Relaxed structures: Pnma HfSi(001) on P63/mmc Ru(10-11)

3 cells of HfSi(001) on 6 of Ru(10-11), with [110] along [1-210]; the film is strained by +3.8% and −1.8% in the plane and −0.3% along its normal. The learned potential PET-MAD placed the film on the substrate, for up to three pairs of terminations. DFT then relaxed up to 6 Å on each side of the interface, with the rest of the substrate held and the rest of the film rigid, and the same atoms of each slab alone.

The interface (30 Hf, 72 Ru and 30 Si atoms), relaxed in r2SCAN+rVV10:
132
Lattice="-8.0975 0 0 -2.6992 -9.7305 0 0 0 38.4" pbc="T T F"
Ru -8.099 -5.038 7.331
Ru -5.4 -5.038 7.331
Ru -2.7 -5.038 7.331
Ru -6.749 -0.173 7.331
Ru -4.05 -0.173 7.331
Ru -1.351 -0.173 7.331
Ru -9.447 -7.259 7.615
Ru -6.748 -7.259 7.615
Ru -4.049 -7.259 7.615
Ru -8.098 -2.393 7.615
Ru -5.398 -2.393 7.615
Ru -2.699 -2.393 7.615
Ru -8.1 -8.813 9.287
Ru -5.4 -8.813 9.287
Ru -2.701 -8.813 9.287
Ru -6.75 -3.947 9.287
Ru -4.051 -3.947 9.287
Ru -1.352 -3.947 9.287
Ru -8.098 -6.187 9.591
Ru -5.399 -6.187 9.591
Ru -2.7 -6.187 9.591
Ru -6.748 -1.321 9.591
Ru -4.049 -1.321 9.591
Ru -1.35 -1.321 9.591
Ru -9.448 -7.674 11.34
Ru -6.749 -7.674 11.34
Ru -4.049 -7.674 11.34
Ru -8.098 -2.808 11.34
Ru -5.399 -2.808 11.34
Ru -2.7 -2.808 11.34
Ru -9.448 -5.054 11.677
Ru -6.748 -5.054 11.677
Ru -4.049 -5.054 11.677
Ru -8.098 -0.189 11.677
Ru -5.399 -0.189 11.677
Ru -2.7 -0.189 11.677
Ru -8.088 -6.55 13.392
Ru -5.399 -6.54 13.378
Ru -2.691 -6.549 13.378
Ru -6.748 -1.665 13.385
Ru -4.045 -1.666 13.371
Ru -1.347 -1.664 13.387
Ru -9.445 -8.803 13.709
Ru -6.741 -8.801 13.713
Ru -4.05 -8.798 13.717
Ru -8.114 -3.909 13.707
Ru -5.402 -3.933 13.717
Ru -2.693 -3.917 13.701
Ru -9.439 -5.407 15.385
Ru -6.777 -5.406 15.436
Ru -4.031 -5.372 15.373
Ru -5.385 -0.533 15.436
Ru -8.121 -0.514 15.481
Ru -2.69 -0.546 15.463
Ru -4.043 -2.786 15.715
Ru -8.075 -7.682 15.782
Ru -5.393 -7.691 15.811
Ru -2.687 -7.654 15.784
Ru -6.773 -2.777 15.758
Ru -1.326 -2.792 15.773
Ru -5.427 -4.312 17.38
Ru -2.682 -4.22 17.422
Ru -6.732 -9.261 17.545
Ru -9.456 -9.179 17.491
Ru -4.078 -9.152 17.541
Ru -8.087 -4.327 17.555
Ru -9.397 -6.535 17.73
Ru -4.018 -6.478 17.666
Ru -5.359 -1.775 17.687
Ru -6.683 -6.572 17.798
Ru -8.111 -1.725 17.847
Ru -2.771 -1.621 18.557
Si -7.978 -7.996 19.185
Si -6.784 -3.284 19.299
Si -1.631 -4.901 19.46
Hf -4.177 -4.043 19.629
Si -0.74 -0.348 19.636
Hf -2.623 -7.585 19.706
Si -5.159 -6.546 19.694
Hf -6.106 -0.717 19.836
Hf -7.508 -5.707 20.642
Hf -5.714 -9 20.659
Hf -1.057 -2.663 20.788
Si -3.711 -1.781 20.832
Si -9.692 -6.934 22.118
Hf -6.042 -2.993 22.099
Hf -10.611 -9.518 22.169
Hf -4.305 -6.257 22.162
Si -3.315 -3.773 22.186
Si -5.15 -0.404 22.256
Si -4.809 -8.606 23.303
Si -6.577 -5.338 23.299
Si -8.352 -2.123 23.338
Hf -7.449 -7.846 23.44
Hf -9.207 -4.66 23.449
Hf -2.893 -1.41 23.459
Hf -2.47 -7.413 24.718
Hf -4.269 -4.17 24.718
Hf -6.069 -0.926 24.718
Si -5.139 -6.698 24.808
Si -6.939 -3.455 24.808
Si -0.64 -0.211 24.808
Si -8.288 -8.321 25.944
Si -1.99 -5.077 25.944
Si -3.79 -1.834 25.944
Hf -5.62 -9.036 26.033
Hf -7.419 -5.792 26.033
Hf -1.121 -2.549 26.033
Hf -10.569 -9.505 27.334
Hf -4.271 -6.262 27.334
Hf -6.07 -3.018 27.334
Si -9.707 -6.976 27.383
Si -3.408 -3.733 27.383
Si -5.208 -0.489 27.383
Si -4.74 -8.586 28.571
Hf -7.408 -7.876 28.595
Si -6.54 -5.343 28.571
Hf -9.207 -4.633 28.595
Si -8.339 -2.099 28.571
Hf -2.909 -1.389 28.595
Hf -2.424 -7.405 29.914
Hf -4.224 -4.162 29.914
Hf -6.023 -0.918 29.914
Si -5.125 -6.694 30.13
Si -6.925 -3.451 30.13
Si -0.627 -0.207 30.13
Hf -5.811 -9.124 31.057
Hf -7.61 -5.88 31.057
Hf -1.312 -2.637 31.057
Si -8.333 -8.361 31.158
Si -2.035 -5.118 31.158
Si -3.834 -1.874 31.158

The strained slab of Pnma HfSi(001) alone (30 Hf and 30 Si atoms), relaxed in r2SCAN+rVV10:
60
Lattice="-8.0975 0 0 -2.6992 -9.7305 0 0 0 25.6" pbc="T T F"
Si -5.127 -6.702 6.998
Si -6.927 -3.459 6.998
Si -0.628 -0.215 6.998
Hf -2.621 -7.47 7.109
Hf -4.421 -4.226 7.109
Hf -6.22 -0.983 7.109
Si -8.248 -8.285 8.029
Si -1.95 -5.041 8.029
Si -3.75 -1.797 8.029
Hf -5.508 -8.984 8.269
Hf -7.307 -5.741 8.269
Hf -1.009 -2.497 8.269
Hf -10.491 -9.451 9.588
Si -9.643 -6.922 9.611
Hf -4.194 -6.208 9.588
Si -3.345 -3.679 9.611
Hf -5.993 -2.965 9.588
Si -5.144 -0.435 9.611
Si -4.716 -8.557 10.786
Hf -7.377 -7.843 10.823
Si -6.515 -5.313 10.786
Hf -9.177 -4.6 10.823
Si -8.315 -2.07 10.786
Hf -2.879 -1.356 10.823
Hf -2.415 -7.37 12.143
Hf -4.214 -4.127 12.143
Hf -6.014 -0.883 12.143
Si -5.084 -6.655 12.233
Si -6.884 -3.412 12.233
Si -0.586 -0.168 12.233
Si -8.233 -8.278 13.369
Si -1.935 -5.034 13.369
Si -3.735 -1.791 13.369
Hf -5.565 -8.992 13.457
Hf -7.364 -5.749 13.457
Hf -1.067 -2.506 13.457
Hf -10.514 -9.462 14.759
Si -9.652 -6.934 14.808
Hf -4.216 -6.219 14.759
Si -3.354 -3.69 14.808
Hf -6.015 -2.975 14.759
Si -5.153 -0.447 14.808
Si -4.685 -8.543 15.996
Hf -7.353 -7.833 16.02
Si -6.485 -5.3 15.996
Hf -9.152 -4.59 16.02
Si -8.284 -2.056 15.996
Hf -2.854 -1.346 16.02
Hf -2.369 -7.362 17.339
Hf -4.169 -4.119 17.339
Hf -5.968 -0.875 17.339
Si -5.07 -6.651 17.554
Si -6.87 -3.408 17.554
Si -0.572 -0.164 17.554
Hf -5.756 -9.081 18.482
Hf -7.555 -5.837 18.482
Hf -1.257 -2.594 18.482
Si -8.278 -8.319 18.583
Si -1.98 -5.075 18.583
Si -3.779 -1.831 18.583
